Relaxed structures: P-4m2 CdZnTe2(100) [zincblende (110)] on R-3 CaPtF6(01-12)

4 cells of CdZnTe2(100) on 4 of CaPtF6(01-12), with [011] along [20-2-1]; the film is strained by +4.9% and −1.2% in the plane and −1.2% along its normal. The learned potential PET-MAD placed the film on the substrate, for up to three pairs of terminations. DFT then relaxed up to 6 Å on each side of the interface, with the rest of the substrate held and the rest of the film rigid, and the same atoms of each slab alone.

The interface (20 Ca, 20 Cd, 120 F, 20 Pt, 40 Te and 20 Zn atoms), relaxed in r2SCAN+rVV10:
240
Lattice="5.0675 5.7775 0 -10.1351 11.555 0 0 0 53.76" pbc="T T F"
F -1.604 5.995 6.87
F 3.464 5.995 6.87
F -6.671 11.773 6.87
F -1.604 11.773 6.87
F -3.183 3.914 7.888
F 1.885 3.914 7.888
F -4.002 6.587 7.939
F 1.065 6.587 7.939
F -8.251 9.692 7.888
F -3.183 9.692 7.888
F -9.07 12.364 7.939
F -4.002 12.364 7.939
Pt -2.443 5.602 8.534
Pt 2.625 5.602 8.534
Pt -7.51 11.379 8.534
Pt -2.443 11.379 8.534
Ca 0.141 2.684 8.662
Ca -4.927 8.461 8.662
Ca 0.141 8.461 8.662
Ca -4.927 14.239 8.662
F -0.885 4.605 9.116
F -5.953 10.383 9.116
F -0.885 10.383 9.116
F -5.953 16.16 9.116
F -1.72 7.287 9.178
F 3.348 7.287 9.178
F -6.787 13.065 9.178
F -1.72 13.065 9.178
F -3.285 5.184 10.273
F 1.782 5.184 10.273
F -8.353 10.961 10.273
F -3.285 10.961 10.273
F 0.885 2.327 10.696
F -4.182 8.105 10.696
F 0.885 8.105 10.696
F -4.182 13.882 10.696
F -1.546 2.965 11.729
F -6.614 8.743 11.729
F -1.546 8.743 11.729
F -6.614 14.52 11.729
F -0.709 6.08 11.769
F 4.359 6.08 11.769
F -5.777 11.858 11.769
F -0.709 11.858 11.769
Pt 0 1.999 12.395
Ca -2.534 4.888 12.395
Ca 2.534 4.888 12.395
Pt -5.067 7.776 12.395
Pt 0 7.776 12.395
Ca -7.601 10.665 12.395
Ca -2.534 10.665 12.395
Pt -5.068 13.554 12.395
F 0.708 3.704 13.014
F -4.359 9.482 13.014
F 0.708 9.482 13.014
F -4.359 15.259 13.014
F -3.504 6.822 13.054
F 1.564 6.822 13.054
F -8.571 12.599 13.054
F -3.504 12.599 13.054
F -0.856 1.666 14.112
F -5.923 7.443 14.112
F -0.856 7.443 14.112
F -5.923 13.22 14.112
F -1.678 4.555 14.462
F 3.389 4.555 14.462
F -6.746 10.332 14.462
F -1.678 10.332 14.462
F -4.098 5.176 15.52
F 0.97 5.176 15.52
F -9.165 10.954 15.52
F -4.098 10.954 15.52
F 1.825 2.516 15.561
F -3.242 8.294 15.561
F 1.825 8.294 15.561
F -3.242 14.071 15.561
Ca 0 1.333 16.179
Pt -2.534 4.221 16.179
Pt 2.534 4.221 16.179
Ca -5.068 7.11 16.179
Ca 0 7.11 16.179
Pt -7.601 9.999 16.179
Pt -2.534 9.999 16.179
Ca -5.067 12.888 16.179
F -0.97 3.267 16.839
F -1.825 5.926 16.798
F 3.242 5.926 16.798
F -6.037 9.044 16.839
F -0.97 9.044 16.839
F -6.893 11.704 16.798
F -1.825 11.704 16.798
F -6.037 14.822 16.839
F -3.39 3.888 17.896
F 1.678 3.888 17.896
F -8.457 9.665 17.896
F -3.39 9.665 17.896
F 0.856 1 18.247
F -4.212 6.777 18.247
F 0.856 6.777 18.247
F -4.212 12.555 18.247
F -0.708 4.739 19.345
F -1.564 7.398 19.304
F 3.504 7.398 19.304
F -5.776 10.516 19.345
F -0.708 10.516 19.345
F -6.631 13.176 19.304
F -1.564 13.176 19.304
F -5.776 16.294 19.345
Ca 2.535 3.546 19.94
Pt -5.064 12.237 19.948
Pt 0.004 0.663 19.969
Ca -2.51 3.565 19.952
Pt -5.083 6.431 19.96
Pt 0.023 6.429 19.96
Ca -7.57 9.336 19.978
Ca -2.542 9.332 20.009
F 0.834 8.079 20.547
F 0.729 2.349 20.6
F 1.586 5.476 20.577
F -4.374 8.125 20.595
F -3.453 11.379 20.601
F -4.329 13.914 20.623
F -8.586 11.259 20.659
F -3.595 5.415 20.823
F -0.962 11.88 21.629
F -0.716 6.011 21.713
F 4.331 6.118 21.732
F -5.828 11.923 21.696
F -1.225 8.8 21.788
F -1.713 3.119 21.998
F -6.79 14.965 21.991
F -6.913 9.226 22.096
F -3.536 9.832 22.508
F -2.816 7.06 23.045
F 0.979 9.348 23.179
Ca -4.577 5.746 23.26
F 1.959 6.728 23.266
Ca -4.213 11.881 23.3
F -7.913 12.863 23.331
Pt -2.185 8.843 23.496
F 1.252 3.878 23.724
Ca -9.703 11.653 23.719
F -5.115 7.859 23.76
Pt 2.61 8.484 23.758
F -2.53 13.135 23.785
Ca -0.004 5.754 23.877
Pt -7.142 14.558 23.869
Pt -6.641 9.011 24.041
F -1.48 10.601 23.955
F -5.391 13.726 23.99
F -1.936 4.554 24.181
F -0.795 1.88 24.33
F -8.266 10.048 24.267
F -5.703 10.684 24.312
F 3.742 4.703 24.394
F -0.803 7.802 24.399
F -3.31 9.103 25.034
F 1.902 8.051 25.507
F -7.399 14.158 25.74
F -6.306 8.83 25.928
Te -3.573 12.515 27.029
Te -0.574 4.177 27.121
Te -9.77 11.284 27.097
Te -2.021 8.304 27.442
Cd -4.347 9.851 27.41
Cd -5.58 14.413 27.386
Cd 3.429 7.406 27.463
Cd -2.704 5.711 27.953
Zn -2.186 12.952 29.227
Te -6.391 9.695 29.319
Zn -8.37 11.578 29.304
Zn 0.683 4.415 29.403
Te 1.449 6.975 29.401
Te 0.028 11.225 29.403
Te -7.509 14.098 29.39
Zn -0.667 8.674 29.584
Cd -4.583 10.045 31.486
Te -0.886 4.077 31.555
Cd -3.227 5.747 31.577
Cd 3.189 7.206 31.613
Te -9.77 11.236 31.569
Te -3.472 12.642 31.562
Cd -5.73 14.379 31.57
Te -2.24 8.377 31.674
Zn 0.567 4.358 33.761
Te 1.352 6.9 33.76
Zn -0.7 8.691 33.761
Te -6.249 9.789 33.76
Te 0.085 11.234 33.76
Zn -8.302 11.58 33.761
Zn -1.967 13.024 33.761
Te -7.516 14.122 33.76
Te -0.918 4.047 35.948
Cd -3.214 5.761 35.949
Cd 3.121 7.205 35.949
Te -2.184 8.38 35.948
Cd -4.481 10.094 35.949
Te -9.786 11.269 35.948
Te -3.451 12.714 35.948
Cd -5.748 14.427 35.949
Zn 0.567 4.358 38.136
Te 1.352 6.9 38.136
Zn -0.7 8.691 38.136
Te -6.249 9.789 38.136
Te 0.085 11.234 38.136
Zn -8.302 11.58 38.136
Zn -1.967 13.024 38.136
Te -7.516 14.122 38.136
Te -0.918 4.047 40.323
Cd -3.214 5.761 40.325
Cd 3.121 7.205 40.325
Te -2.184 8.38 40.323
Cd -4.481 10.094 40.325
Te -9.786 11.269 40.323
Te -3.451 12.714 40.323
Cd -5.748 14.427 40.325
Zn 0.567 4.358 42.512
Te 1.352 6.9 42.511
Zn -0.7 8.691 42.512
Te -6.249 9.789 42.511
Te 0.085 11.234 42.511
Zn -8.302 11.58 42.512
Zn -1.967 13.024 42.512
Te -7.516 14.122 42.511
Te -0.967 4.016 44.65
Te -2.234 8.349 44.65
Te -9.835 11.238 44.65
Te -3.501 12.682 44.65
Cd -3.278 5.73 44.791
Cd 3.056 7.175 44.791
Cd -4.545 10.063 44.791
Cd -5.812 14.396 44.791
Zn 0.995 4.414 46.323
Zn -0.272 8.747 46.323
Zn -7.874 11.636 46.323
Zn -1.539 13.08 46.323
Te 1.432 6.891 47.085
Te -6.17 9.78 47.085
Te 0.165 11.224 47.085
Te -7.436 14.113 47.085

The strained slab of P-4m2 CdZnTe2(100) [zincblende (110)] alone (20 Cd, 40 Te and 20 Zn atoms), relaxed in r2SCAN+rVV10:
80
Lattice="5.0675 5.7775 0 -10.1351 11.555 0 0 0 33.6" pbc="T T F"
Te -0.543 4.202 6.804
Te -1.81 8.534 6.805
Te -9.413 11.424 6.804
Te -3.081 12.868 6.805
Cd -1.274 1.634 7.52
Cd -2.54 5.965 7.52
Cd -3.804 10.298 7.526
Cd -5.074 14.633 7.519
Zn 0.756 4.518 9.053
Te -4.785 5.611 9.113
Te 1.552 7.055 9.114
Zn -0.509 8.85 9.053
Te -6.049 9.943 9.116
Zn -8.111 11.737 9.052
Zn -1.778 13.183 9.051
Te -7.317 14.276 9.112
Te -0.711 4.174 11.277
Cd -3.007 5.878 11.32
Cd 3.328 7.322 11.32
Te -1.976 8.508 11.277
Cd -4.271 10.213 11.321
Te -9.578 11.396 11.276
Te -3.244 12.841 11.275
Cd -5.54 14.543 11.319
Zn 0.749 4.504 13.472
Te -4.8 5.602 13.471
Te 1.534 7.046 13.471
Zn -0.518 8.838 13.472
Te -6.067 9.935 13.471
Zn -8.119 11.726 13.472
Zn -1.784 13.171 13.472
Te -7.334 14.268 13.471
Te -0.735 4.194 15.659
Cd -3.031 5.907 15.661
Cd 3.303 7.351 15.661
Te -2.002 8.527 15.659
Cd -4.298 10.24 15.661
Te -9.603 11.415 15.659
Te -3.269 12.86 15.659
Cd -5.565 14.573 15.661
Zn 0.749 4.504 17.848
Te -4.8 5.602 17.847
Te 1.534 7.046 17.847
Zn -0.518 8.838 17.848
Te -6.067 9.935 17.847
Zn -8.119 11.726 17.848
Zn -1.784 13.171 17.848
Te -7.334 14.268 17.847
Te -0.735 4.194 20.034
Cd -3.031 5.907 20.036
Cd 3.303 7.351 20.036
Te -2.002 8.527 20.034
Cd -4.298 10.24 20.036
Te -9.603 11.415 20.034
Te -3.269 12.86 20.034
Cd -5.565 14.573 20.036
Zn 0.749 4.504 22.223
Te -4.8 5.602 22.222
Te 1.534 7.046 22.222
Zn -0.518 8.838 22.223
Te -6.067 9.935 22.222
Zn -8.119 11.726 22.223
Zn -1.784 13.171 22.223
Te -7.334 14.268 22.222
Te -0.785 4.162 24.362
Te -2.052 8.495 24.362
Te -9.653 11.384 24.362
Te -3.318 12.828 24.362
Cd -3.096 5.876 24.502
Cd 3.239 7.321 24.502
Cd -4.362 10.209 24.502
Cd -5.629 14.543 24.502
Zn 1.177 4.56 26.034
Zn -6.424 7.449 26.034
Zn -0.089 8.893 26.034
Zn -7.691 11.782 26.034
Te -4.72 5.593 26.796
Te 1.614 7.037 26.796
Te -5.987 9.926 26.796
Te -7.254 14.259 26.796

The interface (20 Ca, 20 Cd, 120 F, 20 Pt, 40 Te and 20 Zn atoms), relaxed in r2SCAN+rVV10:
240
Lattice="5.0675 5.7775 0 -10.1351 11.555 0 0 0 53.76" pbc="T T F"
F -1.604 5.995 6.738
F 3.464 5.995 6.738
F -6.671 11.773 6.738
F -1.604 11.773 6.738
F -3.183 3.914 7.755
F 1.885 3.914 7.755
F -4.002 6.587 7.807
F 1.065 6.587 7.807
F -8.251 9.692 7.755
F -3.183 9.692 7.755
F -9.07 12.364 7.807
F -4.002 12.364 7.807
Pt -2.443 5.602 8.402
Pt 2.625 5.602 8.402
Pt -7.51 11.379 8.402
Pt -2.443 11.379 8.402
Ca 0.141 2.684 8.53
Ca -4.927 8.461 8.53
Ca 0.141 8.461 8.53
Ca -4.927 14.239 8.53
F -0.885 4.605 8.984
F -1.72 7.287 9.045
F 3.348 7.287 9.045
F -5.953 10.383 8.984
F -0.885 10.383 8.984
F -6.787 13.065 9.045
F -1.72 13.065 9.045
F -5.953 16.16 8.984
F -3.285 5.184 10.141
F 1.782 5.184 10.141
F -8.353 10.961 10.141
F -3.285 10.961 10.141
F 0.885 2.327 10.564
F -4.182 8.105 10.564
F 0.885 8.105 10.564
F -4.182 13.882 10.564
F -1.546 2.965 11.597
F -0.709 6.08 11.637
F 4.359 6.08 11.637
F -6.614 8.743 11.597
F -1.546 8.743 11.597
F -5.777 11.858 11.637
F -0.709 11.858 11.637
F -6.614 14.52 11.597
Pt 0 1.999 12.263
Ca -2.534 4.888 12.263
Ca 2.534 4.888 12.263
Pt -5.067 7.776 12.263
Pt 0 7.776 12.263
Ca -7.601 10.665 12.263
Ca -2.534 10.665 12.263
Pt -5.068 13.554 12.263
F 0.708 3.704 12.882
F -3.504 6.822 12.922
F 1.564 6.822 12.922
F -4.359 9.482 12.882
F 0.708 9.482 12.882
F -8.571 12.599 12.922
F -3.504 12.599 12.922
F -4.359 15.259 12.882
F -0.856 1.666 13.98
F -5.923 7.443 13.98
F -0.856 7.443 13.98
F -5.923 13.22 13.98
F -1.678 4.555 14.33
F 3.389 4.555 14.33
F -6.746 10.332 14.33
F -1.678 10.332 14.33
F 1.825 2.516 15.429
F -4.098 5.176 15.388
F 0.97 5.176 15.388
F -3.242 8.294 15.429
F 1.825 8.294 15.429
F -9.165 10.954 15.388
F -4.098 10.954 15.388
F -3.242 14.071 15.429
Ca 0 1.333 16.047
Pt -2.534 4.221 16.047
Pt 2.534 4.221 16.047
Ca -5.068 7.11 16.047
Ca 0 7.11 16.047
Pt -7.601 9.999 16.047
Pt -2.534 9.999 16.047
Ca -5.067 12.888 16.047
F -0.97 3.267 16.707
F -1.825 5.926 16.666
F 3.242 5.926 16.666
F -6.037 9.044 16.707
F -0.97 9.044 16.707
F -6.893 11.704 16.666
F -1.825 11.704 16.666
F -6.037 14.822 16.707
F -3.39 3.888 17.764
F 1.678 3.888 17.764
F -8.457 9.665 17.764
F -3.39 9.665 17.764
F 0.856 1 18.114
F -4.212 6.777 18.114
F 0.856 6.777 18.114
F -4.212 12.555 18.114
F -0.708 4.739 19.213
F -1.564 7.398 19.172
F 3.504 7.398 19.172
F -5.776 10.516 19.213
F -0.708 10.516 19.213
F -6.631 13.176 19.172
F -1.564 13.176 19.172
F -5.776 16.294 19.213
Pt 0.004 0.661 19.831
Ca 2.553 3.539 19.849
Ca -2.506 3.555 19.835
Pt -5.08 6.438 19.816
Pt 0.014 6.431 19.82
Ca -7.601 9.339 19.8
Ca -2.544 9.336 19.847
Pt -5.054 12.229 19.828
F -4.355 8.122 20.446
F 0.806 8.09 20.411
F -3.444 11.341 20.412
F 0.735 2.346 20.452
F 1.567 5.467 20.454
F -8.579 11.259 20.492
F -4.348 13.926 20.451
F -3.56 5.471 20.58
F -0.871 11.882 21.513
F -0.771 6.037 21.556
F 4.294 6.076 21.572
F -5.751 11.939 21.617
F -1.29 8.908 21.659
F -1.612 3.124 21.848
F -6.65 9.224 21.779
F -6.888 14.899 21.993
F -3.614 9.905 22.559
F -2.887 7.16 22.885
F 1.039 9.449 22.875
F 1.93 6.772 23.037
F -2.729 12.97 23.108
Ca -4.569 5.791 23.242
F -8.177 12.708 23.207
Pt -2.185 8.893 23.4
F 1.038 3.779 23.53
F -3.567 15.53 23.496
Pt 2.587 8.518 23.573
Ca -10.005 11.482 23.642
Ca -4.48 11.729 23.58
Ca -0.009 5.766 23.653
Pt -6.932 8.831 23.664
F -5.281 7.84 23.788
Pt -7.414 14.39 23.812
F -1.406 10.592 23.953
F -1.925 4.566 24.065
F -0.737 7.838 24.146
F -5.704 13.52 24.099
F -0.907 1.803 24.221
F -6.13 10.483 24.269
F 3.449 4.529 24.407
F -3.196 9.025 25.018
F 1.718 8.157 25.238
F -7.115 8.399 25.533
F -7.872 13.87 25.623
Te -3.227 11.8 27.016
Te -4.284 16.429 26.961
Te -0.467 3.439 27.054
Te -1.767 7.441 27.165
Zn 1.374 1.617 27.524
Zn -2.649 14.379 27.523
Zn -1.471 9.965 27.73
Zn 0.036 5.785 27.996
Cd -2.171 3.102 29.249
Cd -5.884 16.04 29.238
Cd -3.531 7.293 29.346
Cd -4.809 11.591 29.324
Te -5.849 8.975 29.362
Te 0.503 10.455 29.398
Te -6.975 13.44 29.417
Te 2.004 6.225 29.562
Te -0.448 3.292 31.539
Te -3.013 11.908 31.527
Te -4.225 16.287 31.541
Zn 0.343 5.819 31.618
Te -1.736 7.585 31.553
Zn -7.273 8.68 31.589
Zn -0.947 10.128 31.608
Zn -8.512 13.065 31.569
Cd -2.199 2.983 33.756
Te 1.84 6.141 33.754
Cd -3.465 7.316 33.756
Te -5.762 9.03 33.754
Te 0.573 10.474 33.754
Cd -4.732 11.649 33.756
Te -7.029 13.363 33.754
Cd -5.999 15.982 33.756
Te -0.43 3.288 35.942
Zn 0.355 5.83 35.943
Te -1.697 7.621 35.942
Zn -7.246 8.719 35.943
Zn -0.911 10.163 35.943
Te -2.964 11.954 35.942
Zn -8.513 13.052 35.943
Te -4.231 16.287 35.942
Cd -2.199 2.983 38.132
Te 1.84 6.141 38.13
Cd -3.465 7.316 38.132
Te -5.762 9.03 38.13
Te 0.573 10.474 38.13
Cd -4.732 11.649 38.132
Te -7.029 13.363 38.13
Cd -5.999 15.982 38.132
Te -0.43 3.288 40.318
Zn 0.355 5.83 40.318
Te -1.697 7.621 40.318
Zn -7.246 8.719 40.318
Zn -0.911 10.163 40.318
Te -2.964 11.954 40.318
Zn -8.513 13.052 40.318
Te -4.231 16.287 40.318
Cd -2.199 2.983 42.507
Te 1.84 6.141 42.505
Cd -3.465 7.316 42.507
Te -5.762 9.03 42.505
Te 0.573 10.474 42.505
Cd -4.732 11.649 42.507
Te -7.029 13.363 42.505
Cd -5.999 15.982 42.507
Te -0.411 3.27 44.695
Zn 0.389 5.809 44.736
Te -1.678 7.603 44.695
Zn -7.213 8.698 44.736
Zn -0.878 10.143 44.736
Te -2.945 11.936 44.695
Zn -8.479 13.031 44.736
Te -4.212 16.27 44.695
Cd 3.68 4.357 46.285
Cd -3.921 7.246 46.285
Cd 2.413 8.69 46.285
Cd -5.188 11.579 46.285
Te 1.683 6.118 46.99
Te -5.918 9.007 46.99
Te 0.416 10.451 46.99
Te -7.185 13.34 46.99

The strained slab of P-4m2 CdZnTe2(100) [zincblende (110)] alone (20 Cd, 40 Te and 20 Zn atoms), relaxed in r2SCAN+rVV10:
80
Lattice="5.0675 5.7775 0 -10.1351 11.555 0 0 0 33.6" pbc="T T F"
Te -0.408 3.231 6.804
Te -1.677 7.562 6.8
Te -2.941 11.894 6.807
Te -4.209 16.23 6.806
Zn 0.027 5.706 7.576
Zn -1.24 10.038 7.576
Zn -8.842 12.927 7.577
Zn -2.509 14.371 7.579
Cd -2.052 2.942 9.079
Cd -3.317 7.275 9.078
Cd -4.586 11.608 9.081
Cd -5.853 15.941 9.08
Te 1.981 6.102 9.258
Te -5.619 8.99 9.258
Te 0.715 10.436 9.257
Te -6.887 13.324 9.258
Te -0.327 3.216 11.352
Zn 0.458 5.759 11.418
Te -1.594 7.549 11.352
Zn -7.144 8.649 11.418
Zn -0.809 10.092 11.418
Te -2.86 11.883 11.353
Zn -8.411 12.982 11.418
Te -4.128 16.215 11.352
Cd -2.069 2.93 13.565
Te 1.969 6.088 13.563
Cd -3.336 7.263 13.565
Te -5.632 8.976 13.563
Te 0.703 10.421 13.563
Cd -4.603 11.596 13.565
Te -6.899 13.309 13.563
Cd -5.869 15.929 13.565
Te -0.3 3.235 15.752
Zn 0.485 5.777 15.752
Te -1.567 7.568 15.752
Zn -7.116 8.665 15.752
Zn -0.782 10.11 15.752
Te -9.168 10.456 15.752
Te -2.834 11.901 15.752
Zn -8.383 12.998 15.752
Cd -2.069 2.93 17.941
Te 1.969 6.088 17.939
Cd -3.336 7.263 17.941
Te -5.632 8.976 17.939
Te 0.703 10.421 17.939
Cd -4.603 11.596 17.941
Te -6.899 13.309 17.939
Cd -5.869 15.929 17.941
Te -0.3 3.235 20.127
Zn 0.485 5.777 20.128
Te -1.567 7.568 20.127
Zn -7.116 8.665 20.128
Zn -0.782 10.11 20.128
Te -9.168 10.456 20.127
Te -2.834 11.901 20.127
Zn -8.383 12.998 20.128
Cd -2.069 2.93 22.316
Te 1.969 6.088 22.315
Cd -3.336 7.263 22.316
Te -5.632 8.976 22.315
Te 0.703 10.421 22.315
Cd -4.603 11.596 22.316
Te -6.899 13.309 22.315
Cd -5.869 15.929 22.316
Te -0.281 3.217 24.504
Zn 0.519 5.756 24.545
Te -1.548 7.55 24.504
Zn -7.083 8.645 24.545
Zn -0.748 10.089 24.545
Te -9.15 10.439 24.504
Te -2.815 11.883 24.504
Zn -8.35 12.978 24.545
Cd -3.792 7.192 26.094
Cd 2.543 8.637 26.094
Cd -5.059 11.526 26.094
Cd -6.325 15.859 26.094
Te 1.813 6.065 26.8
Te -5.788 8.954 26.8
Te 0.546 10.398 26.8
Te -7.055 13.287 26.8
